Relaxed structures from a DFT study of Co on Al's site in Al2O3 (R-3c)

They can include metastable forms, forms that only their symmetry keeps from distorting, and reference structures, such as a clean host or a free molecule. Many lattices were held, and may come from another functional. Learned potentials proposed many of the starting structures, and made any amorphous part.

A supercell with the defect (75 Al, 1 Co and 114 O atoms), relaxed in r2SCAN:
190
Lattice="4.7596 10.9917 -4.3321 7.1393 -9.6178 -4.3321 -11.8989 -1.374 -4.3321" pbc="T T T"
Al 0 -0.001 -11.075
Al 0.002 -2.75 -10.591
Al -2.379 1.376 -10.591
Al 2.381 1.374 -10.59
O -3.111 -2.86 -9.751
O -0.727 -1.264 -9.751
O -3.302 0.002 -9.751
O -3.111 -5.386 -9.748
O -0.925 -4.118 -9.742
O 1.651 -2.859 -9.747
O 4.032 -1.263 -9.747
O 1.46 -0.002 -9.748
O 6.218 0.001 -9.747
O -0.731 1.258 -9.742
O 4.031 1.263 -9.747
O -3.109 2.859 -9.747
O 1.65 2.857 -9.747
O -0.922 4.119 -9.746
O -3.109 5.384 -9.746
Al -4.764 -5.498 -8.905
Al -0.001 -5.495 -8.903
Al -2.38 -1.374 -8.922
Al 2.383 -1.376 -8.905
Al 7.14 -1.374 -8.907
Al -0.001 2.746 -8.902
Al 4.759 2.749 -8.906
Al -4.759 2.752 -8.904
Al -2.379 6.869 -8.904
Al -4.759 -8.245 -8.424
Al -2.391 -4.134 -8.428
Al 2.377 -4.121 -8.42
Al -4.765 0.016 -8.428
Al 0.016 -0.004 -8.428
Al 4.76 0.001 -8.424
Al 9.519 0 -8.429
Al -2.379 4.119 -8.42
Al 2.379 4.124 -8.423
Al -4.759 8.243 -8.424
O -3.838 -9.619 -7.581
O -6.41 -8.356 -7.58
O -1.651 -8.356 -7.582
O -4.03 -6.76 -7.581
O 0.728 -6.757 -7.581
O -6.218 -5.497 -7.58
O -1.461 -5.496 -7.581
O 3.3 -5.495 -7.58
O -4.032 -4.235 -7.583
O 0.726 -4.228 -7.578
O 5.489 -4.233 -7.581
O -6.404 -2.636 -7.578
O -1.642 -2.642 -7.597
O 3.11 -2.636 -7.58
O 7.867 -2.637 -7.582
O -3.846 -1.38 -7.598
O 0.924 -1.375 -7.583
O 5.681 -1.373 -7.58
O 10.44 -1.373 -7.582
O -6.409 -0.109 -7.581
O -1.651 -0.101 -7.598
O 3.11 -0.111 -7.58
O 7.869 -0.111 -7.582
O -4.031 1.487 -7.583
O 0.73 1.483 -7.581
O 5.489 1.485 -7.58
O 10.248 1.485 -7.582
O -6.219 2.749 -7.581
O -1.461 2.742 -7.578
O 3.302 2.748 -7.581
O 8.061 2.749 -7.583
O -4.031 4.011 -7.58
O 0.728 4.009 -7.581
O 5.489 4.011 -7.581
O -6.411 5.607 -7.58
O -1.651 5.605 -7.58
O 3.11 5.607 -7.582
O -3.838 6.869 -7.581
O 0.921 6.87 -7.581
O -6.41 8.132 -7.583
O -1.65 8.132 -7.581
O -4.031 9.729 -7.581
Al -7.14 -6.869 -6.738
Al -2.38 -6.871 -6.738
Al 2.379 -6.87 -6.74
Al -4.749 -2.75 -6.725
Al -0.003 -2.738 -6.725
Al 4.76 -2.749 -6.738
Al 9.518 -2.747 -6.743
Al -7.14 1.375 -6.738
Al -2.386 1.366 -6.725
Al 2.381 1.375 -6.738
Al 7.14 1.375 -6.743
Al -4.759 5.496 -6.738
Al 0 5.495 -6.74
Al 4.759 5.496 -6.74
Al -2.379 9.618 -6.74
Al 2.38 -9.617 -6.26
Al -4.759 -5.498 -6.255
Al 0.001 -5.493 -6.257
Al 4.759 -5.496 -6.257
Al -7.138 -1.376 -6.257
Co -2.379 -1.374 -6.342
Al 2.382 -1.372 -6.255
Al 7.137 -1.375 -6.259
Al -9.52 2.747 -6.258
Al -4.762 2.749 -6.255
Al -0.003 2.747 -6.257
Al 4.759 2.749 -6.258
Al -2.38 6.869 -6.257
Al 2.379 6.869 -6.26
Al 7.14 6.87 -6.257
O 4.031 -9.729 -5.417
O 1.65 -8.132 -5.416
O 6.41 -8.133 -5.415
O -0.921 -6.87 -5.416
O 3.838 -6.869 -5.415
O -3.108 -5.609 -5.415
O 1.651 -5.606 -5.414
O 6.409 -5.608 -5.414
O -5.489 -4.015 -5.413
O -0.728 -4.011 -5.416
O 4.031 -4.01 -5.414
O -3.317 -2.77 -5.418
O -8.061 -2.749 -5.414
O 1.462 -2.746 -5.413
O 6.218 -2.748 -5.415
O -10.248 -1.485 -5.416
O -5.489 -1.486 -5.416
O -0.702 -1.488 -5.418
O 4.033 -1.484 -5.414
O -7.868 0.11 -5.416
O -3.12 0.135 -5.419
O 1.652 0.113 -5.415
O 6.415 0.112 -5.41
O -10.441 1.373 -5.415
O -5.683 1.374 -5.415
O -0.922 1.375 -5.415
O 3.84 1.375 -5.415
O -7.87 2.638 -5.415
O -3.113 2.639 -5.413
O 1.65 2.637 -5.416
O 6.411 2.639 -5.416
O -5.491 4.234 -5.414
O -0.73 4.233 -5.414
O 4.03 4.233 -5.415
O -3.302 5.496 -5.414
O 1.458 5.496 -5.416
O 6.217 5.497 -5.415
O -0.73 6.759 -5.415
O 4.03 6.759 -5.415
O 1.651 8.355 -5.417
O 6.41 8.355 -5.415
O 3.838 9.618 -5.417
Al 4.759 -8.244 -4.575
Al -2.376 -4.118 -4.579
Al 2.381 -4.121 -4.572
Al -9.518 0 -4.574
Al -4.758 -0.005 -4.579
Al -0.006 0.001 -4.579
Al 4.761 0.001 -4.57
Al -2.381 4.122 -4.572
Al 2.379 4.121 -4.574
Al 4.759 8.244 -4.575
Al 2.38 -6.869 -4.092
Al -4.758 -2.745 -4.088
Al -0.003 -2.748 -4.088
Al 4.762 -2.746 -4.089
Al -7.138 1.374 -4.091
Al -2.378 1.371 -4.088
Al 2.378 1.373 -4.091
Al -0.001 5.495 -4.092
Al 4.759 5.496 -4.092
O -1.652 -2.86 -3.25
O -4.031 -1.261 -3.25
O -1.457 -0.001 -3.25
O 3.109 -5.384 -3.249
O 0.922 -4.121 -3.249
O 3.111 -2.859 -3.248
O 0.73 -1.263 -3.249
O -6.218 -0.001 -3.25
O 3.303 0 -3.249
O -4.031 1.263 -3.249
O 0.728 1.263 -3.25
O -1.652 2.859 -3.249
O 3.108 2.859 -3.249
O 0.921 4.122 -3.249
O 3.108 5.385 -3.248
Al -2.38 -1.374 -2.415
Al 2.38 -1.374 -2.408
Al -0.001 2.747 -2.408
Al 0 0 -1.928
